Relaxed structures from a DFT study of a Ga vacancy near the interface of pseudomorphic Al0.5Ga0.5N on GaN(0001)

They can include metastable forms and reference structures, such as a clean host or a free molecule. Learned potentials proposed many of the starting structures, and made any amorphous part.

A periodic cell (Al40Ga119N160, charge +2, net moment 1 μB), relaxed in HSE06:
319
Lattice="12.7344 0 0 0 11.0283 0 0 0 25.6158" pbc="T T T"
N 0.021 1.831 0.722
N 3.195 1.829 0.685
N 6.383 1.829 0.736
N 9.565 1.828 0.685
N 1.607 4.596 0.655
N 4.793 4.59 0.723
N 7.974 4.584 0.69
N 11.162 4.588 0.721
N 0.027 7.338 0.652
N 3.204 7.345 0.703
N 6.382 7.342 0.684
N 9.575 7.346 0.73
N 1.617 10.097 0.708
N 4.783 10.096 0.672
N 7.978 10.103 0.736
N 11.161 10.098 0.682
Ga 4.782 0.905 1.345
Ga 11.155 0.908 1.343
Ga 0.025 3.675 1.345
Ga 3.189 3.67 1.335
Ga 9.564 3.665 1.344
Ga 1.606 6.423 1.335
Ga 7.973 6.422 1.345
Ga 11.173 6.428 1.346
Ga 0.016 9.173 1.33
Ga 6.376 9.179 1.343
Ga 1.611 0.909 1.352
Ga 7.981 0.915 1.364
Ga 6.387 3.672 1.36
Ga 4.796 6.428 1.354
Ga 3.204 9.181 1.355
Ga 9.575 9.185 1.361
N 1.602 0.91 3.302
N 4.78 0.91 3.299
N 7.969 0.915 3.312
N 11.151 0.912 3.298
N 0.014 3.672 3.298
N 3.188 3.67 3.293
N 6.375 3.672 3.309
N 9.559 3.67 3.298
N 1.601 6.428 3.29
N 4.784 6.43 3.304
N 7.966 6.428 3.3
N 11.158 6.43 3.299
N 0.01 9.181 3.288
N 3.194 9.184 3.303
N 6.372 9.184 3.299
N 9.562 9.187 3.309
Ga 0.009 1.833 3.933
Ga 3.191 1.833 3.938
Ga 6.372 1.832 3.939
Ga 9.561 1.834 3.94
Ga 1.601 4.592 3.937
Ga 4.78 4.59 3.936
Ga 7.968 4.59 3.939
Ga 11.152 4.59 3.931
Ga 0.011 7.348 3.938
Ga 3.191 7.346 3.939
Ga 6.375 7.348 3.941
Ga 9.56 7.345 3.934
Ga 1.599 10.101 3.936
Ga 4.783 10.104 3.943
Ga 7.965 10.103 3.939
Ga 11.155 10.104 3.937
N 0.002 1.835 5.892
N 3.184 1.835 5.898
N 6.364 1.835 5.898
N 9.551 1.836 5.896
N 1.593 4.595 5.894
N 4.774 4.595 5.895
N 7.959 4.593 5.895
N 11.143 4.592 5.89
N 9.551 7.349 5.892
N 0.003 7.351 5.896
N 3.184 7.351 5.898
N 6.366 7.351 5.9
N 1.594 10.105 5.896
N 4.774 10.106 5.902
N 7.957 10.106 5.897
N 11.146 10.106 5.895
Ga 1.591 0.915 6.528
Ga 4.775 0.915 6.533
Ga 7.958 0.917 6.527
Ga 11.142 0.918 6.522
Ga -0.001 3.674 6.522
Ga 3.183 3.674 6.524
Ga 6.366 3.674 6.526
Ga 9.55 3.675 6.524
Ga 1.593 6.431 6.53
Ga 4.773 6.431 6.531
Ga 7.959 6.431 6.525
Ga 11.141 6.43 6.522
Ga 0.002 9.189 6.529
Ga 3.183 9.188 6.534
Ga 6.365 9.189 6.533
Ga 9.55 9.187 6.523
N 1.584 0.916 8.496
N 4.768 0.915 8.499
N 7.95 0.92 8.49
N 11.133 0.921 8.482
N 3.177 3.676 8.484
N 6.358 3.678 8.489
N 9.54 3.678 8.485
N 12.726 3.677 8.484
N 1.587 6.435 8.494
N 4.763 6.435 8.498
N 7.949 6.433 8.486
N 11.132 6.433 8.485
N 3.176 9.191 8.504
N 6.354 9.193 8.498
N 9.54 9.19 8.486
N 12.73 9.193 8.493
Ga 3.177 1.842 9.113
Ga 6.36 1.841 9.117
Ga 9.542 1.841 9.111
Ga 12.721 1.839 9.109
Ga 1.584 4.592 9.11
Ga 4.766 4.593 9.116
Ga 7.95 4.597 9.116
Ga 11.131 4.595 9.111
Ga 3.174 7.355 9.129
Ga 6.361 7.352 9.114
Ga 9.538 7.351 9.114
Ga 12.723 7.351 9.107
Ga 1.585 10.108 9.127
Ga 4.765 10.109 9.131
Ga 7.95 10.112 9.115
Ga 11.131 10.113 9.106
N 3.173 1.849 11.079
N 6.351 1.846 11.086
N 9.535 1.844 11.075
N 12.712 1.84 11.074
N 1.579 4.593 11.073
N 4.758 4.597 11.082
N 7.942 4.601 11.082
N 11.121 4.596 11.076
N 3.164 7.361 11.117
N 6.354 7.355 11.078
N 9.526 7.353 11.081
N 12.714 7.353 11.069
N 1.581 10.108 11.116
N 4.755 10.109 11.12
N 7.939 10.115 11.083
N 11.123 10.116 11.068
Ga 1.575 0.942 11.685
Ga 4.761 0.937 11.707
Ga 7.945 0.927 11.701
Ga 11.12 0.923 11.704
Ga 3.169 3.685 11.718
Ga 6.351 3.686 11.71
Ga 9.53 3.679 11.711
Ga 12.714 3.681 11.694
Ga 1.558 6.425 11.696
Ga 4.771 6.43 11.697
Ga 7.938 6.434 11.72
Ga 11.119 6.433 11.695
Ga 3.168 9.192 11.734
Ga 6.362 9.184 11.711
Ga 9.534 9.193 11.694
Ga 12.699 9.185 11.691
N 1.598 0.969 13.65
N 4.733 0.927 13.685
N 7.966 0.947 13.666
N 11.087 0.907 13.68
N 0 3.7 13.652
N 3.141 3.673 13.698
N 6.369 3.711 13.681
N 9.493 3.667 13.686
N 1.518 6.402 13.666
N 4.793 6.447 13.661
N 7.895 6.425 13.7
N 11.14 6.454 13.653
N 6.332 9.169 13.692
N 9.555 9.211 13.655
N 12.659 9.172 13.665
N 3.188 9.211 13.833
Ga 3.148 7.25 14.233
Al 11.101 10.117 14.249
Ga 1.482 10.166 14.202
Al 4.823 10.155 14.218
Al 9.528 1.849 14.258
Al 3.165 1.856 14.26
Ga 6.359 1.864 14.281
Ga 12.699 1.859 14.266
Al 1.557 4.585 14.264
Ga 4.759 4.61 14.312
Al 7.937 4.604 14.27
Ga 11.117 4.604 14.271
Al 6.336 7.35 14.288
Al 12.696 7.347 14.253
Ga 9.525 7.357 14.27
Ga 7.954 10.123 14.268
N 1.534 4.569 16.148
N 12.662 7.342 16.139
Al 3.146 9.192 16.109
N 11.081 10.097 16.149
N 3.135 1.825 16.166
N 9.497 1.829 16.159
N 0.006 1.853 16.229
N 7.896 4.587 16.172
N 11.146 4.616 16.232
N 6.269 7.339 16.214
N 3.154 7.362 16.224
N 9.539 7.374 16.232
N 1.571 10.143 16.209
N 4.747 10.112 16.153
N 7.965 10.142 16.235
N 6.367 1.882 16.253
N 4.765 4.678 16.308
Al 1.574 0.932 16.77
Ga 4.747 0.933 16.789
Al 7.945 0.943 16.791
Ga 11.108 0.918 16.788
Ga 3.138 3.689 16.809
Al 6.338 3.716 16.816
Ga 9.519 3.681 16.801
Al 12.715 3.683 16.79
Ga 7.919 6.433 16.806
Al 11.115 6.439 16.793
Ga 6.357 9.193 16.789
Al 9.532 9.194 16.781
Ga 12.685 9.172 16.761
Ga 1.521 6.419 16.871
Al 4.684 6.509 16.886
N 1.623 0.912 18.678
N 7.975 0.96 18.693
N 12.729 3.648 18.683
N 6.348 3.748 18.716
N 1.382 6.306 18.726
N 11.11 6.456 18.687
N 9.565 9.201 18.68
N 12.656 9.157 18.73
N 4.732 0.876 18.759
N 11.087 0.883 18.756
N 3.131 3.634 18.769
N 9.492 3.663 18.762
N 7.883 6.419 18.768
N 6.38 9.181 18.756
N 4.663 6.61 18.943
Al 3.17 1.825 19.343
Al 9.538 1.849 19.331
Ga 6.386 1.895 19.34
Ga 12.688 1.857 19.332
Al 1.545 4.591 19.297
Al 7.939 4.603 19.345
Ga 11.138 4.605 19.317
Ga 9.535 7.349 19.337
Al 12.717 7.295 19.298
Ga 8.019 10.144 19.338
Al 11.082 10.097 19.323
Ga 4.704 4.604 19.398
Al 6.402 7.391 19.395
Ga 1.276 10.246 19.418
Al 5.058 10.223 19.445
N 3.803 7.572 19.623
N 3.47 7.361 20.995
N 3.166 1.799 21.224
N 9.532 1.809 21.221
N 1.576 4.535 21.2
N 7.942 4.567 21.233
N 12.722 7.327 21.199
N 4.794 10.103 21.236
N 11.13 10.076 21.212
N 0.049 1.826 21.285
N 6.415 1.846 21.292
N 4.831 4.574 21.326
N 11.191 4.6 21.281
N 6.413 7.334 21.259
N 9.611 7.366 21.294
N 1.659 10.094 21.254
N 8.017 10.127 21.293
Ga 1.602 6.388 21.724
Al 3.252 9.18 21.799
Al 1.621 0.925 21.883
Ga 4.785 0.941 21.901
Al 7.989 0.919 21.879
Ga 11.142 0.9 21.873
Al 0.016 3.663 21.859
Ga 3.18 3.654 21.88
Al 6.407 3.661 21.888
Ga 9.563 3.661 21.869
Al 4.901 6.381 21.868
Ga 8.011 6.409 21.895
Al 11.172 6.418 21.859
Ga 12.719 9.143 21.879
Ga 6.423 9.168 21.916
Al 9.582 9.181 21.878
N 0.058 3.684 23.747
N 1.615 6.416 23.713
N 4.839 6.445 23.739
N 11.208 6.443 23.748
N 3.247 9.179 23.685
N 1.65 0.918 23.755
N 4.76 0.888 23.831
N 8.013 0.931 23.764
N 11.128 0.889 23.82
N 3.171 3.639 23.821
N 9.539 3.646 23.821
N 6.427 3.683 23.771
N 7.957 6.402 23.837
N 6.361 9.164 23.839
N 9.61 9.202 23.762
N 12.726 9.163 23.809
Ga 0.024 1.832 24.397
Al 3.196 1.825 24.416
Ga 6.397 1.831 24.415
Al 9.568 1.829 24.409
Al 1.613 4.591 24.372
Ga 4.802 4.582 24.398
Al 7.981 4.58 24.416
Ga 11.171 4.588 24.392
Al 0.035 7.333 24.369
Ga 3.217 7.338 24.378
Al 6.394 7.338 24.414
Ga 9.59 7.346 24.405
Ga 1.627 10.09 24.382
Al 4.79 10.091 24.398
Ga 7.996 10.11 24.415
Al 11.16 10.1 24.409

A periodic cell (Al40Ga119N160, charge +1), relaxed in HSE06:
319
Lattice="12.7344 0 0 0 11.0283 0 0 0 25.6158" pbc="T T T"
N 0.001 1.84 0.731
N 3.181 1.837 0.689
N 6.369 1.84 0.732
N 9.548 1.838 0.686
N 1.589 4.594 0.687
N 4.777 4.596 0.734
N 7.956 4.595 0.687
N 11.144 4.597 0.73
N 3.185 7.354 0.728
N 6.365 7.352 0.69
N 9.552 7.354 0.732
N 12.732 7.351 0.687
N 1.592 10.111 0.734
N 4.773 10.109 0.69
N 7.961 10.111 0.733
N 11.139 10.109 0.688
Ga 4.77 0.918 1.347
Ga 11.136 0.917 1.345
Ga 3.177 3.673 1.347
Ga 9.545 3.673 1.344
Ga 1.586 6.431 1.345
Ga 7.954 6.43 1.346
Ga 6.363 9.188 1.347
Ga 12.727 9.188 1.346
Ga 1.595 0.923 1.36
Ga 7.964 0.923 1.359
Ga 0.003 3.679 1.358
Ga 6.373 3.679 1.36
Ga 4.78 6.437 1.358
Ga 11.146 6.436 1.359
Ga 3.188 9.194 1.359
Ga 9.555 9.194 1.359
N 1.592 0.92 3.31
N 4.772 0.918 3.302
N 7.96 0.92 3.309
N 11.14 0.918 3.301
N 0.001 3.678 3.309
N 3.18 3.675 3.302
N 6.368 3.678 3.31
N 9.548 3.675 3.3
N 1.589 6.433 3.3
N 4.776 6.435 3.309
N 7.956 6.432 3.301
N 11.143 6.435 3.309
N 3.184 9.191 3.309
N 6.364 9.19 3.302
N 9.551 9.191 3.31
N 12.731 9.189 3.301
Ga 3.183 1.839 3.943
Ga 6.365 1.838 3.939
Ga 9.551 1.839 3.941
Ga 12.732 1.838 3.939
Ga 1.591 4.596 3.942
Ga 4.773 4.595 3.939
Ga 7.959 4.596 3.942
Ga 11.14 4.595 3.938
Ga 0 7.353 3.942
Ga 3.182 7.352 3.939
Ga 6.367 7.353 3.942
Ga 9.549 7.352 3.939
Ga 1.59 10.109 3.939
Ga 4.775 10.11 3.942
Ga 7.957 10.109 3.939
Ga 11.142 10.11 3.942
N 3.183 1.838 5.898
N 6.365 1.838 5.896
N 9.55 1.838 5.896
N 12.733 1.838 5.895
N 1.591 4.596 5.897
N 4.774 4.595 5.896
N 7.958 4.595 5.897
N 11.141 4.595 5.895
N -0.001 7.352 5.897
N 3.182 7.352 5.896
N 6.366 7.352 5.897
N 9.549 7.352 5.895
N 1.59 10.109 5.896
N 4.774 10.109 5.897
N 7.957 10.109 5.895
N 11.142 10.109 5.897
Ga 1.59 0.919 6.528
Ga 4.774 0.919 6.528
Ga 7.957 0.919 6.528
Ga 11.141 0.919 6.528
Ga 3.182 3.677 6.529
Ga 6.365 3.676 6.528
Ga 9.55 3.676 6.528
Ga 12.732 3.676 6.528
Ga 1.591 6.433 6.529
Ga 4.774 6.433 6.529
Ga 7.958 6.433 6.528
Ga 11.141 6.433 6.528
Ga -0.001 9.19 6.529
Ga 3.182 9.19 6.529
Ga 6.366 9.19 6.529
Ga 9.549 9.19 6.528
N 1.589 0.918 8.488
N 4.774 0.918 8.486
N 7.957 0.919 8.487
N 11.141 0.919 8.485
N 3.182 3.676 8.486
N 6.365 3.676 8.488
N 9.549 3.676 8.485
N 12.732 3.676 8.488
N 1.59 6.433 8.487
N 4.773 6.433 8.489
N 7.957 6.433 8.486
N 11.14 6.433 8.488
N 3.181 9.189 8.489
N 6.365 9.19 8.487
N 9.549 9.19 8.487
N 12.733 9.19 8.486
Ga 3.183 1.838 9.113
Ga 6.365 1.837 9.117
Ga 9.55 1.839 9.115
Ga 12.731 1.837 9.117
Ga 1.591 4.595 9.115
Ga 4.773 4.594 9.118
Ga 7.959 4.595 9.114
Ga 11.139 4.594 9.117
Ga -0.001 7.352 9.115
Ga 3.181 7.351 9.118
Ga 6.367 7.352 9.115
Ga 9.548 7.352 9.116
Ga 1.589 10.108 9.118
Ga 4.774 10.11 9.115
Ga 7.957 10.109 9.116
Ga 11.141 10.11 9.114
N 3.184 1.838 11.072
N 6.364 1.836 11.078
N 9.551 1.839 11.074
N 12.729 1.836 11.078
N 1.591 4.596 11.075
N 4.771 4.593 11.081
N 7.96 4.596 11.073
N 11.137 4.593 11.079
N 0 7.352 11.075
N 3.179 7.35 11.083
N 6.367 7.352 11.075
N 9.546 7.351 11.078
N 1.588 10.107 11.081
N 4.775 10.11 11.076
N 7.956 10.108 11.078
N 11.142 10.111 11.072
Ga 1.591 0.921 11.697
Ga 4.772 0.919 11.708
Ga 7.96 0.92 11.7
Ga 11.137 0.917 11.711
Ga 3.179 3.672 11.707
Ga 6.37 3.676 11.698
Ga 9.546 3.674 11.712
Ga 12.732 3.676 11.699
Ga 1.587 6.431 11.71
Ga 4.776 6.433 11.7
Ga 7.957 6.43 11.709
Ga 11.141 6.433 11.698
Ga 3.183 9.191 11.7
Ga 6.365 9.19 11.707
Ga 9.55 9.191 11.7
Ga 12.727 9.189 11.707
N 1.62 0.939 13.656
N 4.744 0.903 13.68
N 7.989 0.937 13.659
N 11.11 0.902 13.682
N 0.026 3.692 13.657
N 3.151 3.654 13.678
N 6.399 3.692 13.656
N 9.519 3.659 13.683
N 1.56 6.415 13.688
N 7.929 6.414 13.679
N 11.169 6.449 13.656
N 4.803 6.45 13.666
N 3.212 9.207 13.666
N 6.339 9.174 13.676
N 9.579 9.208 13.658
N 12.698 9.174 13.677
Al 1.588 4.586 14.249
Al 6.372 7.355 14.246
Al 12.725 7.354 14.248
Al 4.78 10.112 14.246
Al 3.181 1.834 14.256
Ga 6.37 1.839 14.268
Al 9.548 1.838 14.258
Ga 12.732 1.839 14.268
Ga 4.777 4.586 14.257
Al 7.957 4.595 14.257
Ga 11.142 4.596 14.27
Ga 3.183 7.352 14.26
Ga 9.551 7.354 14.268
Ga 1.583 10.115 14.257
Ga 7.962 10.112 14.269
Al 11.137 10.11 14.256
N 1.559 4.567 16.148
N 6.34 7.34 16.145
N 12.695 7.338 16.147
N 4.751 10.093 16.145
N 3.15 1.814 16.16
N 9.517 1.821 16.159
N 0.026 1.853 16.232
N 6.396 1.855 16.232
N 4.8 4.602 16.22
N 7.924 4.579 16.159
N 11.17 4.613 16.234
N 9.578 7.371 16.231
N 1.61 10.127 16.22
N 7.987 10.127 16.234
N 11.107 10.091 16.158
N 3.209 7.367 16.26
Al 4.787 6.429 16.735
Al 3.186 9.203 16.735
Al 1.592 0.921 16.788
Ga 4.77 0.915 16.791
Al 7.965 0.923 16.791
Ga 11.13 0.915 16.794
Al 0 3.675 16.788
Ga 3.172 3.665 16.788
Al 6.372 3.678 16.788
Ga 9.54 3.672 16.797
Ga 1.576 6.424 16.752
Ga 7.951 6.43 16.791
Al 11.143 6.436 16.787
Ga 6.361 9.187 16.791
Al 9.554 9.194 16.791
Ga 12.719 9.186 16.788
N 5.023 6.329 18.619
N 3.218 9.46 18.62
N 1.617 0.942 18.691
N 7.996 0.94 18.691
N 0.018 3.679 18.689
N 6.404 3.692 18.69
N 1.32 6.275 18.68
N 11.158 6.451 18.688
N 9.583 9.21 18.691
N 4.754 0.912 18.76
N 11.103 0.899 18.759
N 3.15 3.645 18.76
N 9.515 3.659 18.761
N 7.936 6.417 18.758
N 6.343 9.177 18.762
N 12.691 9.177 18.76
Al 3.178 1.82 19.332
Ga 6.39 1.845 19.334
Al 9.544 1.839 19.331
Ga 12.725 1.833 19.334
Al 7.955 4.594 19.331
Ga 11.142 4.598 19.332
Ga 9.554 7.364 19.334
Ga 7.98 10.124 19.334
Al 11.123 10.114 19.332
Al 1.577 4.515 19.352
Ga 4.775 4.545 19.355
Al 6.418 7.382 19.358
Al 12.662 7.38 19.352
Ga 1.548 10.132 19.356
Al 4.829 10.141 19.358
N 3.148 1.816 21.225
N 9.515 1.819 21.224
N 1.557 4.564 21.23
N 7.923 4.577 21.224
N 6.34 7.338 21.233
N 12.691 7.339 21.23
N 4.749 10.094 21.233
N 11.106 10.089 21.225
N 0.026 1.855 21.294
N 6.401 1.855 21.294
N 4.807 4.602 21.3
N 11.172 4.615 21.294
N 9.581 7.373 21.294
N 1.613 10.133 21.3
N 7.99 10.128 21.295
N 3.214 7.37 21.521
Al 1.591 0.933 21.875
Ga 4.77 0.927 21.877
Al 7.968 0.923 21.872
Ga 11.127 0.913 21.872
Ga 3.174 3.663 21.884
Al 6.383 3.673 21.875
Ga 9.54 3.669 21.869
Al 12.728 3.673 21.875
Ga 1.538 6.402 21.872
Al 4.832 6.406 21.886
Ga 7.961 6.423 21.876
Al 11.138 6.434 21.875
Ga 6.365 9.189 21.886
Al 9.556 9.195 21.873
Ga 12.715 9.19 21.884
Al 3.188 9.253 21.887
N 1.626 0.941 23.764
N 4.742 0.902 23.827
N 7.994 0.94 23.763
N 11.107 0.9 23.825
N 0.033 3.696 23.763
N 3.149 3.655 23.83
N 6.403 3.697 23.764
N 9.516 3.658 23.823
N 1.553 6.411 23.826
N 4.817 6.45 23.771
N 7.926 6.415 23.827
N 11.176 6.454 23.764
N 3.218 9.219 23.772
N 6.334 9.172 23.832
N 9.586 9.211 23.764
N 12.699 9.172 23.831
Ga 0.002 1.842 24.402
Al 3.179 1.834 24.412
Ga 6.376 1.842 24.403
Al 9.546 1.838 24.407
Al 1.585 4.588 24.412
Ga 4.782 4.591 24.408
Al 7.957 4.593 24.409
Ga 11.146 4.598 24.4
Ga 3.189 7.356 24.399
Al 6.37 7.353 24.415
Ga 9.557 7.358 24.402
Al 12.725 7.352 24.412
Ga 1.59 10.118 24.408
Al 4.777 10.112 24.415
Ga 7.968 10.116 24.403
Al 11.135 10.11 24.411

A periodic cell (Al40Ga119N160, charge +1, net moment 4 μB), relaxed in HSE06:
319
Lattice="12.7344 0 0 0 11.0283 0 0 0 25.6158" pbc="T T T"
N 0.001 1.839 0.731
N 3.181 1.836 0.689
N 6.369 1.839 0.732
N 9.548 1.837 0.686
N 1.589 4.593 0.688
N 4.777 4.595 0.735
N 7.956 4.594 0.687
N 11.144 4.596 0.731
N 3.185 7.353 0.729
N 6.365 7.351 0.69
N 9.552 7.353 0.732
N 12.731 7.351 0.688
N 1.592 10.111 0.735
N 4.774 10.109 0.691
N 7.961 10.111 0.733
N 11.139 10.108 0.688
Ga 4.77 0.917 1.348
Ga 11.136 0.916 1.345
Ga 3.177 3.672 1.347
Ga 9.545 3.673 1.344
Ga 1.586 6.43 1.345
Ga 7.954 6.429 1.347
Ga 6.363 9.188 1.348
Ga 12.727 9.187 1.347
Ga 1.595 0.923 1.361
Ga 7.964 0.922 1.359
Ga 0.003 3.678 1.359
Ga 6.373 3.678 1.36
Ga 4.78 6.436 1.359
Ga 11.146 6.435 1.359
Ga 3.188 9.193 1.359
Ga 9.555 9.193 1.359
N 1.592 0.92 3.311
N 4.772 0.918 3.303
N 7.96 0.92 3.309
N 11.139 0.918 3.301
N 0.001 3.677 3.309
N 3.18 3.675 3.302
N 6.368 3.677 3.31
N 9.548 3.675 3.3
N 1.589 6.432 3.301
N 4.776 6.434 3.309
N 7.956 6.432 3.302
N 11.143 6.434 3.309
N 3.184 9.191 3.309
N 6.364 9.189 3.303
N 9.551 9.191 3.31
N 12.731 9.189 3.302
Ga 3.183 1.838 3.943
Ga 6.365 1.837 3.939
Ga 9.551 1.838 3.941
Ga 12.732 1.837 3.939
Ga 1.591 4.595 3.942
Ga 4.773 4.594 3.939
Ga 7.959 4.595 3.942
Ga 11.14 4.594 3.939
Ga 0 7.352 3.942
Ga 3.182 7.351 3.939
Ga 6.367 7.352 3.942
Ga 9.549 7.351 3.939
Ga 1.59 10.108 3.939
Ga 4.775 10.109 3.943
Ga 7.957 10.109 3.939
Ga 11.142 10.11 3.942
N 3.183 1.838 5.898
N 6.365 1.837 5.896
N 9.55 1.838 5.896
N 12.733 1.837 5.896
N 1.591 4.595 5.897
N 4.774 4.595 5.896
N 7.958 4.595 5.897
N 11.141 4.594 5.895
N -0.001 7.352 5.897
N 3.182 7.351 5.896
N 6.366 7.352 5.898
N 9.549 7.351 5.896
N 1.59 10.108 5.896
N 4.774 10.108 5.898
N 7.957 10.108 5.896
N 11.142 10.109 5.897
Ga 1.59 0.918 6.528
Ga 4.774 0.918 6.529
Ga 7.957 0.918 6.528
Ga 11.141 0.919 6.528
Ga 3.182 3.676 6.529
Ga 6.365 3.675 6.528
Ga 9.55 3.676 6.528
Ga 12.732 3.675 6.528
Ga 1.591 6.433 6.529
Ga 4.773 6.432 6.529
Ga 7.958 6.433 6.529
Ga 11.141 6.432 6.528
Ga -0.001 9.19 6.529
Ga 3.182 9.189 6.529
Ga 6.366 9.19 6.529
Ga 9.549 9.189 6.528
N 1.589 0.918 8.488
N 4.774 0.918 8.486
N 7.957 0.918 8.487
N 11.141 0.919 8.485
N 3.182 3.676 8.486
N 6.365 3.675 8.488
N 9.549 3.675 8.485
N 12.732 3.675 8.488
N 1.59 6.433 8.487
N 4.773 6.432 8.489
N 7.957 6.433 8.486
N 11.14 6.432 8.488
N 3.181 9.189 8.489
N 6.365 9.189 8.487
N 9.549 9.189 8.487
N 12.733 9.189 8.486
Ga 3.183 1.838 9.113
Ga 6.365 1.836 9.116
Ga 9.55 1.838 9.115
Ga 12.731 1.837 9.116
Ga 1.591 4.595 9.115
Ga 4.773 4.594 9.118
Ga 7.959 4.595 9.114
Ga 11.139 4.594 9.117
Ga -0.001 7.352 9.115
Ga 3.181 7.351 9.118
Ga 6.367 7.352 9.115
Ga 9.548 7.351 9.116
Ga 1.589 10.108 9.117
Ga 4.774 10.109 9.115
Ga 7.957 10.108 9.116
Ga 11.141 10.11 9.114
N 3.184 1.838 11.071
N 6.364 1.835 11.078
N 9.551 1.839 11.073
N 12.729 1.836 11.078
N 1.591 4.596 11.075
N 4.772 4.593 11.081
N 7.96 4.595 11.072
N 11.137 4.593 11.078
N 3.179 7.35 11.083
N 0 7.352 11.075
N 6.367 7.352 11.075
N 9.547 7.351 11.078
N 1.588 10.107 11.081
N 4.775 10.11 11.075
N 7.956 10.108 11.077
N 11.142 10.11 11.072
Ga 1.591 0.921 11.697
Ga 4.772 0.919 11.708
Ga 7.96 0.919 11.7
Ga 11.137 0.917 11.71
Ga 3.179 3.672 11.707
Ga 6.37 3.675 11.697
Ga 9.546 3.674 11.711
Ga 12.732 3.675 11.698
Ga 1.587 6.43 11.71
Ga 4.776 6.433 11.7
Ga 7.957 6.43 11.708
Ga 11.141 6.432 11.698
Ga 3.183 9.191 11.7
Ga 6.365 9.189 11.706
Ga 9.55 9.191 11.699
Ga 12.727 9.189 11.706
N 1.62 0.938 13.655
N 4.745 0.904 13.679
N 7.989 0.936 13.658
N 11.11 0.901 13.682
N 0.026 3.692 13.656
N 3.151 3.654 13.677
N 6.399 3.692 13.655
N 9.519 3.658 13.683
N 1.56 6.415 13.688
N 4.804 6.45 13.666
N 7.929 6.414 13.678
N 11.169 6.449 13.656
N 3.212 9.207 13.666
N 6.339 9.174 13.675
N 9.579 9.208 13.657
N 12.698 9.173 13.676
Al 1.588 4.586 14.248
Al 6.373 7.355 14.245
Al 12.725 7.354 14.248
Al 4.781 10.113 14.245
Al 3.181 1.834 14.255
Ga 6.371 1.839 14.268
Al 9.548 1.838 14.258
Ga 12.732 1.838 14.268
Ga 4.777 4.585 14.256
Al 7.958 4.594 14.257
Ga 11.142 4.596 14.269
Ga 3.183 7.352 14.26
Ga 9.552 7.354 14.267
Ga 1.583 10.115 14.256
Ga 7.962 10.112 14.269
Al 11.137 10.11 14.256
N 1.559 4.566 16.147
N 6.341 7.34 16.142
N 12.695 7.338 16.147
N 4.752 10.094 16.142
N 3.15 1.813 16.159
N 9.517 1.821 16.158
N 0.026 1.852 16.231
N 6.397 1.855 16.231
N 4.8 4.601 16.218
N 7.925 4.579 16.159
N 11.17 4.612 16.234
N 9.578 7.371 16.23
N 1.61 10.127 16.218
N 7.987 10.127 16.233
N 11.107 10.091 16.157
N 3.21 7.367 16.262
Al 4.79 6.428 16.732
Al 3.187 9.206 16.732
Al 1.592 0.921 16.788
Ga 4.771 0.915 16.791
Al 7.965 0.923 16.791
Ga 11.13 0.914 16.794
Al 0 3.675 16.787
Ga 3.173 3.665 16.788
Al 6.373 3.678 16.787
Ga 9.54 3.672 16.797
Ga 1.575 6.423 16.752
Ga 7.952 6.43 16.79
Al 11.143 6.436 16.787
Ga 6.361 9.187 16.789
Al 9.554 9.193 16.79
Ga 12.719 9.186 16.787
N 5.03 6.325 18.614
N 3.219 9.467 18.614
N 1.617 0.943 18.69
N 7.996 0.94 18.69
N 0.017 3.678 18.688
N 6.405 3.692 18.689
N 1.316 6.272 18.679
N 11.157 6.45 18.688
N 9.583 9.21 18.69
N 4.755 0.914 18.759
N 11.103 0.898 18.759
N 3.15 3.645 18.759
N 9.515 3.658 18.761
N 7.938 6.416 18.757
N 6.343 9.176 18.761
N 12.692 9.176 18.759
Al 3.179 1.82 19.331
Ga 6.39 1.845 19.333
Al 9.544 1.838 19.33
Ga 12.724 1.832 19.334
Al 7.955 4.594 19.331
Ga 11.142 4.597 19.332
Ga 9.555 7.363 19.334
Ga 7.98 10.124 19.334
Al 11.124 10.113 19.331
Al 1.576 4.514 19.351
Ga 4.776 4.545 19.354
Al 6.42 7.381 19.356
Al 12.66 7.379 19.352
Ga 1.548 10.131 19.355
Al 4.829 10.142 19.356
N 3.148 1.815 21.225
N 9.515 1.818 21.224
N 1.556 4.562 21.23
N 7.923 4.577 21.224
N 6.338 7.337 21.232
N 12.69 7.338 21.23
N 4.748 10.093 21.232
N 11.106 10.089 21.225
N 0.025 1.854 21.294
N 6.401 1.855 21.294
N 4.806 4.602 21.299
N 11.172 4.614 21.293
N 9.58 7.372 21.294
N 1.613 10.132 21.3
N 7.989 10.127 21.295
N 3.211 7.368 21.53
Al 1.591 0.932 21.875
Ga 4.77 0.925 21.876
Al 7.967 0.922 21.872
Ga 11.127 0.913 21.871
Ga 3.173 3.662 21.884
Al 6.382 3.672 21.874
Ga 9.54 3.668 21.869
Al 12.728 3.672 21.875
Ga 1.536 6.401 21.875
Al 4.83 6.406 21.889
Ga 7.96 6.423 21.876
Al 11.137 6.433 21.875
Ga 6.364 9.188 21.886
Al 9.555 9.195 21.873
Ga 12.715 9.189 21.884
Al 3.187 9.252 21.889
N 1.626 0.94 23.764
N 4.742 0.901 23.827
N 7.994 0.939 23.763
N 11.107 0.899 23.825
N 0.033 3.695 23.764
N 3.149 3.655 23.831
N 6.403 3.696 23.764
N 9.516 3.657 23.823
N 1.552 6.41 23.829
N 4.817 6.449 23.774
N 7.926 6.414 23.827
N 11.176 6.453 23.764
N 3.218 9.219 23.774
N 6.334 9.171 23.832
N 9.585 9.211 23.764
N 12.699 9.171 23.831
Ga 0.002 1.841 24.402
Al 3.179 1.833 24.412
Ga 6.376 1.841 24.402
Al 9.546 1.837 24.407
Al 1.585 4.587 24.413
Ga 4.782 4.59 24.409
Al 7.956 4.592 24.409
Ga 11.145 4.598 24.401
Ga 3.188 7.355 24.401
Al 6.37 7.353 24.416
Ga 9.556 7.357 24.403
Al 12.724 7.351 24.413
Ga 1.59 10.117 24.409
Al 4.777 10.111 24.416
Ga 7.968 10.115 24.403
Al 11.135 10.109 24.41
